Relaxed point defects in Ca3As4 (Fdd2)

Each is one defect in a periodic cell, named by the atoms that it adds and removes. Nearby atoms may have rearranged, and its site needn't be the most stable one. Unless it was free, the lattice is the bulk crystal's, which may come from another functional.

One As vacancy (As31Ca24, charge -3), loosely relaxed in r2SCAN+rVV10:
55
Lattice="0 0 11.369 7.1195 -8.447 5.6845 7.1195 8.447 5.6845" pbc="T T T"
Ca 0.072 0.005 0.084
As 1.333 -0.563 3.278
Ca 3.577 1.507 3.916
As 4.707 -1.326 3.989
Ca 3.535 -4.182 4.343
As 4.771 4.5 4.462
As 6.006 -5.644 5.451
As 5.78 0.102 5.704
Ca 3.453 -1.485 6.881
As 2.328 1.336 6.908
As 4.914 -4.126 7.137
Ca 6.972 5.544 8.192
Ca 7.263 -5.738 8.284
As 5.882 2.823 8.269
As 1.251 -0.143 8.572
Ca 7.002 0.111 8.608
As 4.823 -1.569 9.563
As 9.558 1.412 9.726
As 9.381 -4.138 9.831
Ca 10.657 -1.373 9.834
Ca 3.7 1.307 9.752
Ca 3.591 -4.216 9.947
As 4.779 4.285 9.943
As 8.334 5.908 10.872
Ca 7.365 3.042 11.026
As 5.958 -5.568 11.181
Ca 7.028 -2.765 11.216
As 8.292 -0.008 11.361
As 5.856 0.689 11.831
Ca 3.531 -1.304 12.445
As 2.44 1.493 12.408
Ca 10.774 1.335 12.543
As 11.946 -1.427 12.598
Ca 10.589 -4.262 12.742
Ca 3.686 4.112 12.821
As 4.804 -4.121 12.859
As 9.485 3.866 13.033
As 6.001 2.62 13.731
Ca 7.076 5.547 13.894
Ca 7.187 -5.661 13.995
As 8.306 -2.839 14.003
Ca 7.22 -0.021 14.278
As 13.071 0.061 14.318
Ca 10.651 -1.426 15.397
As 9.488 1.339 15.483
As 9.35 -4.413 15.748
Ca 6.915 -2.787 16.649
Ca 7.116 2.799 16.687
As 8.265 5.581 16.797
Ca 14.109 0.011 17.134
As 8.36 -0.193 17.211
As 11.727 -1.413 18.316
Ca 10.715 1.421 18.253
As 9.379 4.133 18.463
As 12.943 0.057 19.958

One interstitial Ca atom (As32Ca25, charge +2), relaxed in r2SCAN+rVV10:
57
Lattice="0 0 11.369 7.1195 -8.447 5.6845 7.1195 8.447 5.6845" pbc="T T T"
As 1.271 0.031 3.127
Ca 3.994 1.421 3.878
As 4.761 -1.462 4.029
As 4.972 4.393 4.235
As 5.834 -5.583 5.593
As 5.96 -0.047 5.633
Ca 3.439 -1.339 6.887
As 3.854 1.643 7.097
As 4.726 -4.078 7.195
As 5.869 2.664 8.137
As 1.067 0.249 8.21
Ca 7.087 -5.611 8.29
As 8.215 -2.895 8.342
Ca 7.039 5.696 8.316
Ca 7.046 -0.097 8.519
As 9.378 1.396 9.73
As 4.681 -1.451 9.804
Ca 10.533 -1.386 9.785
As 9.524 -4.233 9.911
Ca 3.429 1.246 9.88
As 4.785 4.226 9.901
Ca 10.574 4.22 10.013
Ca 6.976 -2.838 11.126
As 5.822 -5.674 11.199
Ca 7.106 2.792 11.158
As 8.259 5.579 11.167
Ca 14.207 0.024 11.343
As 8.314 -0.092 11.388
As 5.789 0.046 11.429
Ca 8.546 -6.243 11.652
Ca 3.447 -1.41 12.637
As 11.916 -1.27 12.612
Ca 10.643 1.428 12.562
Ca 10.843 -3.928 12.721
As 2.321 1.353 12.687
Ca 3.549 4.176 12.786
As 4.729 -4.132 12.857
As 9.303 4.132 12.881
As 8.274 -3.047 13.952
As 6.088 2.945 13.958
Ca 7.109 5.775 14.053
Ca 7.17 -0.083 14.183
Ca 6.741 -5.624 14.288
As 12.86 0.182 14.33
Ca 10.573 -1.472 15.368
As 9.551 1.331 15.388
As 9.431 -4.409 15.629
Ca 10.601 4.207 15.669
Ca 7.076 -2.881 16.84
Ca 7.242 2.748 16.76
As 8.224 5.617 16.921
As 8.475 -0.184 17.012
Ca 13.796 -0.374 17.061
Ca 10.62 1.369 18.3
As 11.583 -1.444 18.385
As 9.342 4.132 18.529
As 12.812 0.023 19.973

One interstitial As atom (As33Ca24, charge +1), relaxed in r2SCAN+rVV10:
57
Lattice="0 0 11.369 7.1195 -8.447 5.6845 7.1195 8.447 5.6845" pbc="T T T"
As 1.244 -0.136 2.886
As 4.772 -1.445 4.058
Ca 3.617 1.291 4.06
As 4.682 4.236 4.335
As 5.952 -5.614 5.48
As 5.843 0.019 5.689
Ca 7.094 8.409 5.727
Ca 3.471 -1.45 6.899
As 2.329 1.31 6.954
As 4.799 -4.17 7.122
Ca 7.12 -5.735 8.307
As 5.919 2.836 8.375
Ca 7.028 5.608 8.355
Ca 7.147 -0.004 8.521
As 8.288 -3.038 8.619
As 1.244 -0.169 8.594
As 4.777 -1.401 9.736
Ca 3.605 1.354 9.735
As 9.504 1.385 9.74
Ca 10.598 -1.443 9.864
Ca 3.586 -4.176 9.964
Ca 10.639 4.213 9.974
As 4.742 4.268 10.035
As 9.292 -4.635 10.261
As 5.992 -5.592 11.173
Ca 7.15 2.825 11.17
As 8.246 5.637 11.182
Ca 7.055 -2.793 11.304
Ca 7.119 -8.422 11.363
As 8.366 -0.05 11.399
As 5.822 0.076 11.4
Ca 10.763 1.39 12.495
Ca 3.489 -1.44 12.574
As 11.847 -1.427 12.621
As 2.365 1.311 12.609
As 4.806 -4.171 12.831
Ca 3.485 4.058 12.839
As 9.366 4.127 12.826
Ca 10.645 -4.261 12.9
Ca 7.156 -5.669 13.999
As 8.249 -2.859 14.107
As 5.915 2.833 14.059
Ca 7.063 5.565 14.082
Ca 7.097 0.032 14.189
As 12.9 0.052 14.275
As 9.603 1.546 15.192
Ca 10.509 -1.409 15.366
As 9.327 -4.438 15.681
Ca 7.063 -2.843 16.881
As 8.413 0.381 16.896
Ca 7.047 2.937 16.882
As 8.307 5.615 16.88
As 11.886 -1.544 18.209
As 9.432 -1.547 18.315
Ca 10.768 1.422 18.288
As 9.383 4.124 18.518
As 12.931 0.069 19.987

One interstitial As atom (As33Ca24, charge +3), loosely relaxed in r2SCAN+rVV10:
57
Lattice="0 0 11.369 7.1195 -8.447 5.6845 7.1195 8.447 5.6845" pbc="T T T"
As 1.388 -0.207 2.81
As 4.774 -1.344 4.037
Ca 3.604 1.427 4.001
Ca 3.565 -4.179 4.197
As 4.948 4.247 4.274
As 5.942 -5.54 5.424
As 5.861 0.117 5.665
Ca 3.472 -1.396 6.804
As 2.374 1.495 6.788
As 4.839 -4.07 7.064
Ca 7.199 -5.668 8.156
As 5.865 2.837 8.314
Ca 7.029 5.602 8.265
As 8.237 -2.859 8.391
As 1.272 -0.016 8.496
Ca 7.109 0.063 8.553
As 4.778 -1.299 9.711
Ca 3.441 -3.95 9.816
Ca 10.658 -1.337 9.799
As 9.5 1.405 9.818
Ca 3.599 1.463 9.801
As 9.522 -4.104 10.016
As 4.826 4.344 9.988
As 7.741 -5.734 11.088
Ca 7.176 2.842 11.113
As 8.315 5.597 11.098
Ca 7.028 -2.76 11.222
Ca 7.083 8.273 11.284
As 8.404 -0.048 11.45
As 5.847 0.122 11.426
As 4.707 -4.434 12.505
Ca 3.549 -1.419 12.543
As 11.821 -1.321 12.6
As 2.429 1.38 12.598
Ca 10.804 1.479 12.571
As 9.432 4.171 12.749
Ca 10.685 -4.125 12.828
Ca 7.088 5.631 13.928
As 5.951 2.817 13.961
Ca 7.143 -5.489 14.066
As 8.322 -2.747 14.055
As 13.076 0.033 14.202
Ca 7.157 0.052 14.208
Ca 10.653 -1.348 15.429
As 9.648 1.58 15.492
As 9.403 -4.252 15.692
As 12.253 2.208 16.319
Ca 7.083 -2.76 16.84
As 8.219 5.661 16.816
Ca 7.194 2.841 16.905
Ca 7.115 -8.405 17.046
As 8.407 0 17.07
As 11.85 -1.383 18.346
Ca 10.679 -4.197 18.49
Ca 10.569 1.316 18.522
As 9.398 4.23 18.472
As 13.017 0.122 19.901

One interstitial As atom (As33Ca24, charge -1), loosely relaxed in r2SCAN+rVV10:
57
Lattice="0 0 11.369 7.1195 -8.447 5.6845 7.1195 8.447 5.6845" pbc="T T T"
As 1.326 -0.077 2.843
Ca 3.669 1.442 4.005
As 4.766 -1.388 4.095
As 4.871 4.482 4.473
As 5.998 -5.655 5.448
Ca 0.06 -0.017 5.691
As 5.797 0.177 5.719
Ca 3.539 -1.537 6.888
As 2.471 1.339 6.89
As 4.532 -4.472 7.062
Ca 3.582 4.233 7.114
As 6.338 -2.808 8.193
Ca 7.231 -5.603 8.292
As 8.78 -2.527 8.284
As 5.975 2.873 8.265
Ca 7.126 5.649 8.283
As 1.333 -0.118 8.531
Ca 7.135 0.104 8.566
As 4.852 -1.519 9.652
Ca 3.734 1.358 9.7
As 9.53 1.374 9.782
Ca 3.615 -4.265 9.902
Ca 10.798 -1.307 9.891
Ca 10.685 4.204 9.929
As 4.825 4.306 9.93
As 9.5 -4.288 10.009
Ca 7.21 2.914 11.012
As 8.354 5.644 11.11
As 5.99 -5.632 11.165
Ca 7.122 -2.82 11.193
Ca 0.057 -0.014 11.375
As 8.218 -0.031 11.397
As 5.769 0.645 11.89
As 2.447 1.366 12.531
Ca 3.647 -1.401 12.566
As 11.998 -1.403 12.639
Ca 10.622 1.238 12.579
As 4.875 -4.166 12.82
As 9.174 3.963 12.781
Ca 3.678 4.153 12.802
As 5.916 2.722 13.898
Ca 7.233 -5.671 13.965
As 8.348 -2.854 14.015
Ca 7.032 5.587 13.962
Ca 7.202 0.007 14.298
As 13.011 0.14 14.306
Ca 10.659 -1.43 15.445
As 9.597 1.346 15.459
As 9.415 -4.356 15.678
Ca 7.182 2.849 16.74
Ca 7.046 -2.798 16.753
As 8.392 5.623 16.785
As 8.352 -0.041 17.11
As 11.871 -1.391 18.27
Ca 10.768 1.394 18.262
As 9.436 4.143 18.461
As 13.007 0.063 19.895

One interstitial As atom (As33Ca24, charge -3), loosely relaxed in r2SCAN+rVV10:
57
Lattice="0 0 11.369 7.1195 -8.447 5.6845 7.1195 8.447 5.6845" pbc="T T T"
Ca 0.402 0.354 0.377
As 1.407 -0.711 3.436
Ca 3.514 1.268 3.935
As 4.816 -1.425 4.042
As 4.667 4.119 4.119
As 5.948 -5.598 5.451
As 5.826 0.096 5.707
Ca 3.428 -1.492 6.845
As 2.392 1.295 6.932
Ca 3.472 4.059 6.965
As 4.829 -4.143 7.143
Ca 6.821 5.697 8.092
As 8.177 -2.935 8.241
As 5.915 2.841 8.214
Ca 7.164 -5.656 8.291
Ca 7.048 -0.017 8.488
As 1.15 -0.016 8.651
Ca 10.329 -1.541 9.481
As 4.706 -1.398 9.726
Ca 3.642 1.442 9.721
As 9.456 1.358 9.682
As 9.235 -4.513 9.916
As 4.843 4.367 9.866
Ca 10.609 4.226 10.021
As 8.286 5.828 10.893
Ca 7.239 2.89 11.042
Ca 7.003 -2.826 11.096
As 5.869 -5.604 11.236
As 8.346 -0.114 11.342
As 5.796 0.143 11.372
As 11.415 -1.672 12.119
Ca 10.885 1.268 12.495
As 2.744 1.541 12.505
Ca 3.475 -1.353 12.604
As 4.825 -4.044 12.929
As 9.46 3.794 13.063
Ca 7.081 5.586 13.747
As 8.399 -2.761 13.876
As 6.031 2.807 13.88
Ca 7.167 -5.571 13.997
Ca 7.122 -0.002 14.177
As 13.283 0.172 14.462
Ca 10.761 -1.298 15.262
As 9.436 1.401 15.325
As 9.422 -4.261 15.572
Ca 10.659 4.2 15.697
As 6.04 6.934 16.092
Ca 7.175 2.829 16.719
Ca 7.083 -2.818 16.775
As 8.325 5.633 16.912
As 8.423 -0.179 17.084
Ca 14.18 0.066 17.172
As 11.768 -1.348 18.176
Ca 10.64 1.452 18.174
Ca 10.674 -4.207 18.38
As 9.407 4.092 18.602
As 12.728 0.184 19.925

One interstitial As atom (As33Ca24, charge +2, atomic moments summing to 0.5 μB), loosely relaxed in r2SCAN+rVV10:
57
Lattice="0 0 11.369 7.1195 -8.447 5.6845 7.1195 8.447 5.6845" pbc="T T T"
As 1.245 -0.142 2.887
Ca 3.606 1.308 4.047
As 4.756 -1.449 4.058
As 4.713 4.252 4.314
As 5.939 -5.619 5.485
As 5.794 0.004 5.699
Ca 3.46 -1.464 6.92
As 2.369 1.321 6.932
As 4.793 -4.178 7.131
Ca 7.105 -5.749 8.302
As 5.926 2.839 8.372
Ca 7.035 5.606 8.358
As 8.218 -3.019 8.52
Ca 7.118 0.031 8.537
As 1.219 -0.115 8.57
As 4.782 -1.405 9.743
Ca 3.604 1.347 9.728
As 9.515 1.378 9.743
Ca 10.616 -1.437 9.872
Ca 3.579 -4.185 9.969
Ca 10.64 4.212 9.975
As 4.74 4.258 10.025
As 9.326 -4.512 10.182
As 5.979 -5.583 11.17
Ca 7.141 2.824 11.176
As 8.25 5.622 11.202
Ca 7.045 -2.787 11.296
Ca 7.137 -8.402 11.354
As 8.373 -0.058 11.385
Ca 14.211 -0.031 11.409
As 5.82 0.071 11.407
Ca 10.752 1.382 12.52
Ca 3.486 -1.441 12.575
As 11.844 -1.43 12.621
As 2.357 1.304 12.609
As 4.803 -4.166 12.83
Ca 3.499 4.02 12.816
As 9.364 4.117 12.837
Ca 10.648 -4.254 12.889
Ca 7.148 -5.645 14.004
As 8.255 -2.847 14.109
As 5.928 2.829 14.058
Ca 7.086 5.567 14.102
Ca 7.092 0.018 14.205
As 12.915 0.032 14.268
As 9.559 1.475 15.292
Ca 10.534 -1.439 15.359
As 9.333 -4.443 15.667
Ca 7.057 -2.857 16.866
Ca 7.041 2.951 16.901
As 8.302 5.623 16.878
As 8.333 0.371 16.996
As 11.961 -1.567 18.201
As 9.547 -1.587 18.299
Ca 10.766 1.431 18.302
As 9.38 4.138 18.517
As 12.932 0.083 19.977

One interstitial As atom (As33Ca24, charge +4, atomic moments summing to 0.5 μB), relaxed in r2SCAN+rVV10:
57
Lattice="0 0 11.369 7.1195 -8.447 5.6845 7.1195 8.447 5.6845" pbc="T T T"
As 1.348 -0.129 2.821
As 4.782 -1.346 4.039
Ca 3.634 1.42 3.997
Ca 3.572 -4.189 4.201
As 4.941 4.238 4.271
As 5.942 -5.545 5.444
Ca 7.109 -8.399 5.677
As 5.878 0.111 5.666
Ca 3.485 -1.393 6.802
As 2.365 1.506 6.778
As 4.835 -4.061 7.063
Ca 7.172 -5.656 8.166
As 5.85 2.836 8.302
Ca 7.023 5.601 8.274
As 8.219 -2.861 8.39
As 1.274 -0.016 8.487
Ca 7.102 0.066 8.55
As 4.765 -1.286 9.721
Ca 3.467 -3.953 9.811
Ca 10.638 -1.344 9.794
As 9.495 1.405 9.81
Ca 3.604 1.469 9.812
As 9.491 -4.127 10.001
As 4.834 4.338 9.984
As 7.75 -5.718 11.135
Ca 7.18 2.841 11.114
As 8.326 5.601 11.095
Ca 7.023 -2.732 11.22
Ca 7.055 8.261 11.301
As 8.401 -0.042 11.446
As 5.851 0.131 11.427
As 4.748 -4.45 12.485
Ca 3.559 -1.404 12.559
As 11.822 -1.335 12.594
As 2.414 1.394 12.598
Ca 10.793 1.475 12.561
As 9.43 4.175 12.748
Ca 10.688 -4.13 12.817
Ca 7.091 5.626 13.935
As 8.331 -2.758 14.038
As 5.956 2.822 13.964
Ca 7.127 -5.504 14.102
As 13.051 0.026 14.197
Ca 7.162 0.05 14.203
Ca 10.66 -1.35 15.452
As 9.65 1.584 15.482
As 9.412 -4.233 15.68
As 12.231 2.152 16.264
Ca 7.081 -2.764 16.833
As 8.248 5.677 16.839
Ca 7.203 2.842 16.906
As 8.414 -0.009 17.069
As 11.852 -1.393 18.359
Ca 10.68 -4.193 18.485
Ca 10.578 1.306 18.521
As 9.434 4.215 18.453
As 13.019 0.112 19.911

One interstitial As atom (As33Ca24, charge -2, atomic moments summing to 0.5 μB), relaxed in r2SCAN+rVV10:
57
Lattice="0 0 11.369 7.1195 -8.447 5.6845 7.1195 8.447 5.6845" pbc="T T T"
As 1.373 -0.707 3.429
Ca 3.518 1.274 3.929
As 4.787 -1.421 4.041
As 4.702 4.09 4.099
As 5.941 -5.591 5.464
As 5.821 0.083 5.698
Ca 3.427 -1.484 6.841
As 2.366 1.31 6.919
Ca 3.486 4.091 6.975
As 4.841 -4.132 7.157
Ca 6.894 5.604 8.125
As 8.174 -2.945 8.246
As 5.901 2.817 8.21
Ca 7.17 -5.689 8.303
Ca 7.049 -0.022 8.492
As 1.153 -0.02 8.617
Ca 10.328 -1.536 9.513
As 4.708 -1.396 9.729
Ca 3.639 1.431 9.714
As 9.463 1.359 9.68
As 9.264 -4.468 9.915
As 4.832 4.347 9.861
Ca 10.611 4.229 10.021
As 8.286 5.835 10.892
Ca 7.234 2.887 11.042
Ca 6.998 -2.818 11.101
As 5.887 -5.602 11.233
As 8.354 -0.11 11.34
As 5.802 0.136 11.376
Ca 0.42 0.36 11.679
As 11.571 -1.552 12.251
Ca 10.818 1.339 12.493
As 2.742 1.542 12.507
Ca 3.474 -1.351 12.602
As 4.829 -4.069 12.895
As 9.45 3.849 13.039
Ca 7.09 5.582 13.758
As 8.395 -2.765 13.891
As 6.045 2.791 13.867
Ca 7.17 -5.565 13.999
Ca 7.121 -0.015 14.177
As 13.236 0.058 14.338
Ca 10.717 -1.325 15.338
As 9.441 1.391 15.342
As 9.417 -4.277 15.582
Ca 10.659 4.204 15.676
As 6.001 6.932 16.091
Ca 7.182 2.821 16.725
Ca 7.076 -2.819 16.779
As 8.317 5.647 16.894
As 8.408 -0.167 17.088
Ca 14.139 0.056 17.16
As 11.761 -1.345 18.217
Ca 10.632 1.454 18.183
Ca 10.681 -4.212 18.377
As 9.423 4.106 18.571
As 12.723 0.215 19.935

Ca in place of one As atom (As31Ca25, charge +1), relaxed in r2SCAN+rVV10:
56
Lattice="0 0 11.369 7.1195 -8.447 5.6845 7.1195 8.447 5.6845" pbc="T T T"
As 1.315 -0.079 2.885
As 4.599 -1.343 4.117
Ca 3.652 1.428 4.112
As 4.84 4.34 4.305
As 5.756 -5.744 5.393
As 6.092 -0.158 5.728
Ca 0.041 0.035 5.669
Ca 3.515 -1.375 6.869
As 2.415 1.426 6.961
As 4.765 -4.205 7.101
Ca 7.185 -5.6 8.24
Ca 7.095 5.617 8.237
As 8.165 -2.786 8.265
As 5.852 2.871 8.296
As 1.252 -0.062 8.54
Ca 6.689 0.013 8.609
As 9.254 1.324 9.356
Ca 10.624 -1.358 9.716
Ca 3.553 1.492 9.797
As 9.407 -4.223 9.923
As 4.542 -1.362 9.874
Ca 10.551 4.154 9.907
As 4.891 4.377 9.981
As 6.116 -5.494 11.129
Ca 7.071 -2.726 11.133
Ca 7.139 2.806 11.117
As 8.229 5.604 11.148
As 8.378 -0.016 11.274
Ca 0.062 0.023 11.355
As 5.804 0.105 11.455
As 11.954 -1.36 12.484
Ca 3.486 -1.402 12.623
As 2.418 1.401 12.621
Ca 10.663 1.387 12.665
Ca 10.636 -4.169 12.79
As 4.938 -4.054 12.801
As 9.348 4.136 12.762
Ca 3.569 4.208 12.823
Ca 7.24 -5.573 13.982
As 8.296 -2.736 14.047
As 5.95 2.864 14.032
Ca 7.057 5.635 13.982
As 13.046 0.132 14.173
Ca 7.125 0.058 14.324
Ca 10.85 -1.389 15.162
As 9.59 1.222 15.608
Ca 10.673 4.094 15.596
As 9.436 -4.095 15.759
Ca 6.729 -3.033 16.646
Ca 7.242 2.718 16.817
As 8.286 5.557 16.832
Ca 8.984 -0.792 17.694
As 11.846 -1.375 18.232
Ca 11.057 1.596 18.171
As 9.498 4.181 18.453
As 12.963 0.128 19.921

Ca in place of one As atom (As31Ca25, charge +3), relaxed in r2SCAN+rVV10:
56
Lattice="0 0 11.369 7.1195 -8.447 5.6845 7.1195 8.447 5.6845" pbc="T T T"
As 1.27 -0.037 2.865
As 4.667 -1.424 4.139
Ca 3.667 1.417 4.085
As 4.811 4.324 4.279
As 5.778 -5.753 5.447
As 6.01 -0.103 5.662
As 2.416 1.425 6.935
Ca 3.493 -1.397 6.984
As 4.728 -4.251 7.127
Ca 7.081 5.642 8.235
Ca 7.179 -5.613 8.283
As 8.15 -2.788 8.285
As 5.895 2.88 8.285
As 1.234 -0.017 8.533
Ca 6.741 0.029 8.6
As 9.296 1.31 9.432
Ca 10.619 -1.382 9.724
Ca 3.559 1.49 9.787
As 9.396 -4.238 9.919
As 4.58 -1.378 9.87
Ca 10.602 4.086 9.884
As 4.875 4.365 9.948
Ca 7.147 2.85 11.091
As 8.429 5.734 11.063
As 6.074 -5.488 11.168
Ca 7.062 -2.729 11.154
Ca 7.152 -8.396 11.344
Ca 0.057 0.017 11.345
As 8.361 -0.026 11.296
As 5.772 0.126 11.441
As 11.955 -1.37 12.466
Ca 3.454 -1.398 12.614
As 2.401 1.408 12.605
Ca 10.653 1.364 12.637
As 9.333 4.158 12.738
Ca 10.64 -4.165 12.777
As 4.886 -4.072 12.822
Ca 3.585 4.198 12.809
Ca 7.234 -5.569 14.015
As 5.977 2.888 14.005
Ca 7.069 5.655 14.007
As 8.261 -2.732 14.081
Ca 7.185 0.11 14.219
As 13.017 0.124 14.159
Ca 10.836 -1.404 15.137
Ca 10.665 4.086 15.608
As 9.522 1.185 15.671
As 9.439 -4.098 15.756
Ca 6.762 -3.068 16.741
Ca 7.214 2.786 16.803
As 8.338 5.611 16.809
Ca 9.031 -0.89 17.691
As 11.883 -1.391 18.221
Ca 11.014 1.577 18.209
As 9.449 4.185 18.45
As 12.945 0.122 19.919

Ca in place of one As atom (As31Ca25, charge -1), loosely relaxed in r2SCAN+rVV10:
56
Lattice="0 0 11.369 7.1195 -8.447 5.6845 7.1195 8.447 5.6845" pbc="T T T"
As 1.331 -0.1 2.943
As 4.615 -1.391 4.125
Ca 3.674 1.414 4.133
As 4.854 4.353 4.311
As 5.842 -5.976 5.19
As 6.099 -0.192 5.725
Ca 3.494 -1.393 6.886
As 2.417 1.391 6.957
As 4.702 -4.016 7.319
Ca 7.128 -5.622 8.21
As 8.128 -2.818 8.254
As 5.862 2.802 8.27
Ca 7.096 5.577 8.274
As 1.198 -0.032 8.591
Ca 6.716 -0.027 8.628
As 9.255 1.323 9.355
Ca 10.73 -1.321 9.623
Ca 3.544 1.411 9.78
As 9.417 -4.216 9.906
As 4.636 -1.4 9.917
Ca 10.613 4.094 10.002
As 4.873 4.308 9.962
As 6.121 -5.528 11.124
Ca 7.09 -2.74 11.148
Ca 7.156 2.791 11.113
As 8.255 5.586 11.148
As 8.434 -0.038 11.284
Ca 0.175 -0.039 11.441
Ca 7.095 8.412 11.45
As 5.825 0.13 11.516
As 11.97 -1.385 12.498
Ca 3.514 -1.442 12.659
As 2.487 1.366 12.676
Ca 10.762 1.443 12.659
Ca 10.657 -4.184 12.8
As 4.94 -4.093 12.814
As 9.315 4.105 12.817
Ca 7.339 -5.516 13.923
Ca 6.977 5.691 13.921
As 5.939 2.86 14.031
As 8.334 -2.719 14.097
As 13.056 0.097 14.201
Ca 7.151 0.047 14.343
Ca 10.866 -1.437 15.209
As 9.606 1.227 15.61
Ca 10.668 4.104 15.649
As 9.419 -4.244 15.719
Ca 6.7 -3.154 16.71
Ca 7.259 2.698 16.816
As 8.299 5.517 16.881
Ca 8.98 -0.824 17.669
As 11.721 -1.483 18.103
Ca 11.134 1.495 18.23
Ca 10.67 -4.215 18.467
As 9.521 4.127 18.517
As 12.998 0.576 20.359

Ca in place of one As atom (As31Ca25, charge -3), loosely relaxed in r2SCAN+rVV10:
56
Lattice="0 0 11.369 7.1195 -8.447 5.6845 7.1195 8.447 5.6845" pbc="T T T"
As 1.344 -0.103 2.923
As 4.643 -1.462 4.069
Ca 3.775 1.325 4.085
As 4.767 4.324 4.355
As 5.849 -5.97 5.18
Ca 6.691 -3.118 5.416
As 6.002 -0.075 5.652
Ca 3.436 -1.31 6.838
As 2.315 1.536 6.803
Ca 3.616 4.253 7.215
As 4.677 -3.928 7.361
As 8.092 -2.709 8.066
Ca 7.233 -5.535 8.26
As 5.947 2.802 8.308
Ca 7.12 5.592 8.283
Ca 6.763 -0.091 8.562
As 1.157 -0.144 8.697
As 9.284 1.334 9.411
Ca 10.611 -1.404 9.545
Ca 3.531 1.399 9.722
As 4.651 -1.401 9.857
Ca 10.622 4.116 10.016
As 4.896 4.307 10.017
As 9.431 -4.763 10.416
Ca 7.186 -2.8 11.003
As 6.093 -5.531 11.106
Ca 7.167 2.772 11.123
As 8.229 5.603 11.15
As 8.453 -0.077 11.296
Ca 0.155 -0.036 11.437
As 5.838 0.115 11.48
As 11.984 -1.376 12.505
Ca 3.53 -1.433 12.61
As 2.476 1.384 12.641
Ca 10.788 1.461 12.63
As 4.978 -4.063 12.798
As 9.31 4.111 12.818
Ca 7.343 -5.542 13.946
Ca 6.935 5.69 13.916
As 5.919 2.877 14.027
As 8.35 -2.702 14.179
As 13.088 0.136 14.21
Ca 7.152 0.06 14.303
Ca 10.914 -1.422 15.207
As 9.607 1.274 15.576
Ca 10.655 4.128 15.659
As 9.458 -4.271 15.762
Ca 7.19 2.768 16.771
As 8.365 5.548 16.886
Ca 14.232 0.006 17.164
Ca 8.925 -0.811 17.531
As 11.718 -1.443 18.082
Ca 11.105 1.512 18.236
Ca 10.579 -4.173 18.587
As 9.533 4.116 18.553
As 12.953 0.547 20.346

Ca in place of one As atom (As31Ca25, charge +2, atomic moments summing to 0.5 μB), relaxed in r2SCAN+rVV10:
56
Lattice="0 0 11.369 7.1195 -8.447 5.6845 7.1195 8.447 5.6845" pbc="T T T"
As 1.293 -0.06 2.869
As 4.651 -1.376 4.129
Ca 3.654 1.43 4.088
As 4.824 4.335 4.285
As 5.772 -5.746 5.42
As 6.06 -0.121 5.68
Ca 0.037 0.04 5.665
Ca 3.492 -1.397 6.932
As 2.425 1.417 6.946
As 4.746 -4.23 7.119
Ca 7.083 5.626 8.235
Ca 7.182 -5.608 8.26
As 8.154 -2.786 8.272
As 5.871 2.867 8.282
As 1.243 -0.044 8.536
Ca 6.718 0.02 8.611
As 9.274 1.32 9.398
Ca 10.622 -1.367 9.719
Ca 3.555 1.485 9.787
As 9.399 -4.226 9.916
As 4.566 -1.37 9.869
Ca 10.578 4.118 9.903
As 4.88 4.36 9.957
Ca 7.066 -2.724 11.144
Ca 7.142 2.83 11.101
As 8.323 5.651 11.118
As 6.092 -5.482 11.15
As 8.37 -0.02 11.287
Ca 0.058 0.02 11.35
As 5.785 0.119 11.449
As 11.949 -1.362 12.477
Ca 3.459 -1.398 12.604
As 2.413 1.404 12.609
Ca 10.663 1.374 12.649
Ca 10.635 -4.166 12.78
As 4.909 -4.055 12.819
As 9.34 4.129 12.764
Ca 3.572 4.205 12.81
Ca 7.237 -5.573 13.992
As 5.961 2.876 14.013
Ca 7.063 5.646 13.989
As 8.277 -2.735 14.064
As 13.034 0.126 14.166
Ca 7.168 0.091 14.25
Ca 10.844 -1.401 15.156
Ca 10.666 4.098 15.61
As 9.438 -4.109 15.748
As 9.55 1.204 15.651
Ca 6.762 -3.059 16.709
Ca 7.224 2.768 16.81
As 8.308 5.582 16.826
Ca 9.01 -0.83 17.709
As 11.858 -1.381 18.228
Ca 11.043 1.593 18.199
As 9.473 4.185 18.461
As 12.958 0.125 19.921

As in place of one Ca atom (As33Ca23, charge +1), relaxed in r2SCAN+rVV10:
56
Lattice="0 0 11.369 7.1195 -8.447 5.6845 7.1195 8.447 5.6845" pbc="T T T"
As 1.294 -0.146 2.864
As 4.724 -1.353 4.06
Ca 3.579 1.418 4.057
As 4.824 4.311 4.273
As 6.045 -5.606 5.579
As 5.809 0.108 5.729
Ca 7.091 8.355 5.694
Ca 3.459 -1.394 6.867
As 2.383 1.384 6.897
As 4.716 -4.137 7.177
As 7.41 -5.477 7.687
As 8.228 -3.079 8.237
As 5.949 2.846 8.307
Ca 7.048 5.611 8.306
Ca 7.074 0.018 8.528
As 1.271 -0.079 8.554
Ca 3.616 1.437 9.687
As 4.675 -1.367 9.766
Ca 10.687 -1.407 9.783
As 9.547 1.378 9.759
As 9.409 -4.311 9.997
As 4.821 4.303 9.957
Ca 10.613 4.267 9.974
Ca 7 -2.858 11.144
Ca 7.161 2.815 11.126
As 5.903 -5.545 11.213
As 8.256 5.633 11.17
Ca 7.08 -8.378 11.368
As 8.387 -0.116 11.355
As 5.816 0.073 11.397
Ca 3.48 -1.465 12.581
As 11.844 -1.379 12.65
Ca 10.707 1.387 12.632
As 2.234 1.54 12.577
Ca 10.673 -4.215 12.804
As 9.359 4.136 12.811
Ca 3.621 4.241 12.778
As 4.79 -4.158 12.917
Ca 7.212 -5.632 13.963
As 8.284 -2.834 14.005
As 5.942 2.839 14
Ca 7.04 5.641 13.987
Ca 7.105 0 14.219
As 13.037 0.117 14.233
Ca 10.632 -1.398 15.425
As 9.503 1.362 15.444
As 9.399 -4.285 15.659
Ca 10.669 4.184 15.689
Ca 7.024 -2.774 16.773
Ca 7.176 2.813 16.812
As 8.304 5.583 16.847
As 8.368 -0.084 17.088
As 11.822 -1.353 18.304
Ca 10.721 1.417 18.267
As 9.341 4.112 18.544
As 12.968 0.093 19.944
